Relaxed structures: Ti10Ga3As3

In Ti10Ga3As3, one Ti atom in 20 (next to 2 As, 3 Ga and 10 Ti) was replaced by V, Nb or Hf. All runs used one cell of 32 atoms, in which the atoms and the lattice relaxed.

Ti10Ga3As3 (P-62m), relaxed in r2SCAN:
{"group": "P-62m", "cell": {"a": 7.544, "c": 5.191}, "sites": [["As", "3g", 0, 0.6104, 0.5], ["Ga", "3f", 0, 0.389, 0], ["Ti", "3f", 0, 0.7492, 0], ["Ti", "3g", 0, 0.2497, 0.5], ["Ti", "4h", "1/3", "2/3", 0.25]]}

Ti10Ga3As3 (P-62m), relaxed in PBEsol:
{"group": "P-62m", "cell": {"a": 7.491, "c": 5.141}, "sites": [["As", "3g", 0, 0.39, 0.5], ["Ga", "3f", 0, 0.61, 0], ["Ti", "3f", 0, 0.25, 0], ["Ti", "3g", 0, 0.7508, 0.5], ["Ti", "4h", "1/3", "2/3", 0.2503]]}

Ti10Ga3As3 (P-62m), relaxed in r2SCAN+rVV10:
{"group": "P-62m", "cell": {"a": 7.525, "c": 5.173}, "sites": [["As", "3g", 0, 0.6101, 0.5], ["Ga", "3f", 0, 0.3893, 0], ["Ti", "3f", 0, 0.7498, 0], ["Ti", "3g", 0, 0.2492, 0.5], ["Ti", "4h", "1/3", "2/3", 0.25]]}

Ti10Ga3As3 (P-62m), relaxed in HSE06:
{"group": "P-62m", "cell": {"a": 7.518, "c": 5.165}, "sites": [["As", "3g", 0, 0.6094, 0.5], ["Ga", "3f", 0, 0.3902, 0], ["Ti", "3f", 0, 0.7511, 0], ["Ti", "3g", 0, 0.2483, 0.5], ["Ti", "4h", "1/3", "2/3", 0.251]]}

V substituting for Ti (next to 2 As, 3 Ga and 10 Ti) in Ti10Ga3As3 (P-62m), 1 in 20, spin-polarized, relaxed in r2SCAN:
{"group": "Amm2", "cell": {"a": 10.368, "b": 12.976, "c": 7.577}, "sites": [["As", "4c", 0.2489, 0, 0.3891], ["As", "8f", 0.2499, 0.195, 0.8042], ["Ga", "2a", 0, 0, 0.6143], ["Ga", "2b", 0.5, 0, 0.6104], ["Ga", "4d", 0, 0.1924, 0.1954], ["Ga", "4e", 0.5, 0.1946, 0.1936], ["Ti", "2b", 0.5, 0, 0.2525], ["Ti", "4c", 0.2505, 0, 0.7472], ["Ti", "4d", 0, 0.1244, 0.8764], ["Ti", "4e", 0.5, 0.1245, 0.8749], ["Ti", "8f", 0.1244, 0.1673, 0.5002], ["Ti", "8f", 0.2486, 0.1232, 0.1224], ["Ti", "8f", 0.3747, 0.1671, 0.4987], ["V", "2a", 0, 0, 0.2676]]}

V substituting for Ti (next to 2 As, 3 Ga and 10 Ti) in Ti10Ga3As3 (P-62m), 1 in 20, spin-polarized, relaxed in PBEsol:
{"group": "Amm2", "cell": {"a": 10.256, "b": 12.866, "c": 7.528}, "sites": [["As", "4c", 0.2466, 0, 0.3891], ["As", "8f", 0.2498, 0.1954, 0.8038], ["Ga", "2a", 0, 0, 0.6132], ["Ga", "2b", 0.5, 0, 0.6097], ["Ga", "4d", 0, 0.1921, 0.1962], ["Ga", "4e", 0.5, 0.1953, 0.1941], ["Ti", "2b", 0.5, 0, 0.2525], ["Ti", "4c", 0.251, 0, 0.7472], ["Ti", "4d", 0, 0.1239, 0.8774], ["Ti", "4e", 0.5, 0.124, 0.8756], ["Ti", "8f", 0.1243, 0.1672, 0.5003], ["Ti", "8f", 0.2483, 0.1225, 0.1216], ["Ti", "8f", 0.3743, 0.1668, 0.4985], ["V", "2a", 0, 0, 0.2684]]}

V substituting for Ti (next to 2 As, 3 Ga and 10 Ti) in Ti10Ga3As3 (P-62m), 1 in 20, spin-polarized, relaxed in r2SCAN+rVV10:
{"group": "Amm2", "cell": {"a": 10.331, "b": 12.941, "c": 7.559}, "sites": [["As", "4c", 0.2488, 0, 0.3893], ["As", "8f", 0.2499, 0.1951, 0.804], ["Ga", "2a", 0, 0, 0.614], ["Ga", "2b", 0.5, 0, 0.6101], ["Ga", "4d", 0, 0.1926, 0.1956], ["Ga", "4e", 0.5, 0.1948, 0.1938], ["Ti", "2b", 0.5, 0, 0.2521], ["Ti", "4c", 0.2506, 0, 0.7475], ["Ti", "4d", 0, 0.1241, 0.8768], ["Ti", "4e", 0.5, 0.1242, 0.8752], ["Ti", "8f", 0.1244, 0.1673, 0.5002], ["Ti", "8f", 0.2486, 0.1229, 0.1221], ["Ti", "8f", 0.3747, 0.1671, 0.4987], ["V", "2a", 0, 0, 0.2673]]}

Nb substituting for Ti (next to 2 As, 3 Ga and 10 Ti) in Ti10Ga3As3 (P-62m), 1 in 20, relaxed in r2SCAN:
{"group": "Amm2", "cell": {"a": 10.37, "b": 13.092, "c": 7.547}, "sites": [["As", "4c", 0.2509, 0, 0.39], ["As", "8f", 0.2495, 0.1949, 0.8051], ["Ga", "2a", 0, 0, 0.6145], ["Ga", "2b", 0.5, 0, 0.6108], ["Ga", "4d", 0, 0.1974, 0.1945], ["Ga", "4e", 0.5, 0.1943, 0.1939], ["Nb", "2a", 0, 0, 0.2507], ["Ti", "2b", 0.5, 0, 0.2497], ["Ti", "4c", 0.2507, 0, 0.7507], ["Ti", "4d", 0, 0.1255, 0.8766], ["Ti", "4e", 0.5, 0.1256, 0.8739], ["Ti", "8f", 0.1249, 0.1658, 0.4992], ["Ti", "8f", 0.2493, 0.1252, 0.1246], ["Ti", "8f", 0.3748, 0.1668, 0.4998]]}

Nb substituting for Ti (next to 2 As, 3 Ga and 10 Ti) in Ti10Ga3As3 (P-62m), 1 in 20, relaxed in PBEsol:
{"group": "Amm2", "cell": {"a": 10.272, "b": 12.996, "c": 7.496}, "sites": [["As", "4c", 0.2509, 0, 0.3901], ["As", "8f", 0.2495, 0.1951, 0.8049], ["Ga", "2a", 0, 0, 0.6141], ["Ga", "2b", 0.5, 0, 0.6097], ["Ga", "4d", 0, 0.198, 0.1951], ["Ga", "4e", 0.5, 0.1948, 0.1943], ["Nb", "2a", 0, 0, 0.2509], ["Ti", "2b", 0.5, 0, 0.2489], ["Ti", "4c", 0.2508, 0, 0.751], ["Ti", "4d", 0, 0.1249, 0.8775], ["Ti", "4e", 0.5, 0.1251, 0.8743], ["Ti", "8f", 0.125, 0.1658, 0.4991], ["Ti", "8f", 0.2493, 0.1248, 0.1243], ["Ti", "8f", 0.3747, 0.1668, 0.4996]]}

Nb substituting for Ti (next to 2 As, 3 Ga and 10 Ti) in Ti10Ga3As3 (P-62m), 1 in 20, relaxed in r2SCAN+rVV10:
{"group": "Amm2", "cell": {"a": 10.336, "b": 13.06, "c": 7.527}, "sites": [["As", "4c", 0.251, 0, 0.3903], ["As", "8f", 0.2495, 0.195, 0.805], ["Ga", "2a", 0, 0, 0.6141], ["Ga", "2b", 0.5, 0, 0.6104], ["Ga", "4d", 0, 0.1977, 0.1947], ["Ga", "4e", 0.5, 0.1945, 0.1941], ["Nb", "2a", 0, 0, 0.2499], ["Ti", "2b", 0.5, 0, 0.249], ["Ti", "4c", 0.2507, 0, 0.7513], ["Ti", "4d", 0, 0.1253, 0.8768], ["Ti", "4e", 0.5, 0.1253, 0.8742], ["Ti", "8f", 0.1249, 0.1658, 0.4992], ["Ti", "8f", 0.2493, 0.125, 0.1245], ["Ti", "8f", 0.3748, 0.1668, 0.4998]]}

Nb substituting for Ti (next to 2 As, 3 Ga and 10 Ti) in Ti10Ga3As3 (P-62m), 1 in 20, relaxed in HSE06:
{"group": "Amm2", "cell": {"a": 10.32, "b": 13.052, "c": 7.518}, "sites": [["As", "4c", 0.2505, 0, 0.3909], ["As", "8f", 0.2497, 0.1954, 0.8047], ["Ga", "2a", 0, 0, 0.6128], ["Ga", "2b", 0.5, 0, 0.6097], ["Ga", "4d", 0, 0.1978, 0.195], ["Ga", "4e", 0.5, 0.1949, 0.1947], ["Nb", "2a", 0, 0, 0.2484], ["Ti", "2b", 0.5, 0, 0.248], ["Ti", "4c", 0.2508, 0, 0.7521], ["Ti", "4d", 0, 0.1252, 0.8765], ["Ti", "4e", 0.5, 0.1249, 0.8747], ["Ti", "8f", 0.1253, 0.166, 0.4995], ["Ti", "8f", 0.2495, 0.1249, 0.1242], ["Ti", "8f", 0.3743, 0.1667, 0.4999]]}

Hf substituting for Ti (next to 2 As, 3 Ga and 10 Ti) in Ti10Ga3As3 (P-62m), 1 in 20, relaxed in r2SCAN:
{"group": "Amm2", "cell": {"a": 10.405, "b": 13.177, "c": 7.525}, "sites": [["As", "4c", 0.2534, 0, 0.3903], ["As", "8f", 0.2499, 0.1947, 0.8059], ["Ga", "2a", 0, 0, 0.6125], ["Ga", "2b", 0.5, 0, 0.6114], ["Ga", "4d", 0, 0.1991, 0.1933], ["Ga", "4e", 0.5, 0.1942, 0.1947], ["Hf", "2a", 0, 0, 0.2375], ["Ti", "2b", 0.5, 0, 0.2482], ["Ti", "4c", 0.2496, 0, 0.754], ["Ti", "4d", 0, 0.1266, 0.8735], ["Ti", "4e", 0.5, 0.1263, 0.8737], ["Ti", "8f", 0.1257, 0.1655, 0.4993], ["Ti", "8f", 0.2513, 0.1265, 0.1266], ["Ti", "8f", 0.3755, 0.1666, 0.501]]}

Hf substituting for Ti (next to 2 As, 3 Ga and 10 Ti) in Ti10Ga3As3 (P-62m), 1 in 20, relaxed in PBEsol:
{"group": "Amm2", "cell": {"a": 10.307, "b": 13.091, "c": 7.469}, "sites": [["As", "4c", 0.2537, 0, 0.3909], ["As", "8f", 0.2499, 0.1948, 0.8059], ["Ga", "2a", 0, 0, 0.6115], ["Ga", "2b", 0.5, 0, 0.6102], ["Ga", "4d", 0, 0.1998, 0.1937], ["Ga", "4e", 0.5, 0.1946, 0.1952], ["Hf", "2a", 0, 0, 0.2358], ["Ti", "2b", 0.5, 0, 0.2468], ["Ti", "4c", 0.2496, 0, 0.7551], ["Ti", "4d", 0, 0.1262, 0.8738], ["Ti", "4e", 0.5, 0.1261, 0.8739], ["Ti", "8f", 0.1259, 0.1653, 0.4992], ["Ti", "8f", 0.2513, 0.1263, 0.1265], ["Ti", "8f", 0.3753, 0.1666, 0.5011]]}

Hf substituting for Ti (next to 2 As, 3 Ga and 10 Ti) in Ti10Ga3As3 (P-62m), 1 in 20, relaxed in r2SCAN+rVV10:
{"group": "Amm2", "cell": {"a": 10.37, "b": 13.144, "c": 7.506}, "sites": [["As", "4c", 0.2534, 0, 0.3907], ["As", "8f", 0.2499, 0.1948, 0.8058], ["Ga", "2a", 0, 0, 0.6121], ["Ga", "2b", 0.5, 0, 0.611], ["Ga", "4d", 0, 0.1992, 0.1935], ["Ga", "4e", 0.5, 0.1943, 0.1949], ["Hf", "2a", 0, 0, 0.2371], ["Ti", "2b", 0.5, 0, 0.2476], ["Ti", "4c", 0.2496, 0, 0.7546], ["Ti", "4d", 0, 0.1264, 0.8737], ["Ti", "4e", 0.5, 0.1261, 0.8739], ["Ti", "8f", 0.1257, 0.1655, 0.4993], ["Ti", "8f", 0.2513, 0.1263, 0.1264], ["Ti", "8f", 0.3754, 0.1666, 0.501]]}

Hf substituting for Ti (next to 2 As, 3 Ga and 10 Ti) in Ti10Ga3As3 (P-62m), 1 in 20, relaxed in HSE06:
{"group": "Amm2", "cell": {"a": 10.356, "b": 13.134, "c": 7.506}, "sites": [["As", "4c", 0.2533, 0, 0.3912], ["As", "8f", 0.25, 0.1951, 0.8054], ["Ga", "2a", 0, 0, 0.6114], ["Ga", "2b", 0.5, 0, 0.61], ["Ga", "4d", 0, 0.1996, 0.194], ["Ga", "4e", 0.5, 0.1948, 0.1953], ["Hf", "2a", 0, 0, 0.2366], ["Ti", "2b", 0.5, 0, 0.2469], ["Ti", "4c", 0.25, 0, 0.7549], ["Ti", "4d", 0, 0.1258, 0.8738], ["Ti", "4e", 0.5, 0.1253, 0.8745], ["Ti", "8f", 0.1262, 0.1657, 0.4997], ["Ti", "8f", 0.2517, 0.1257, 0.1257], ["Ti", "8f", 0.3749, 0.1666, 0.501]]}
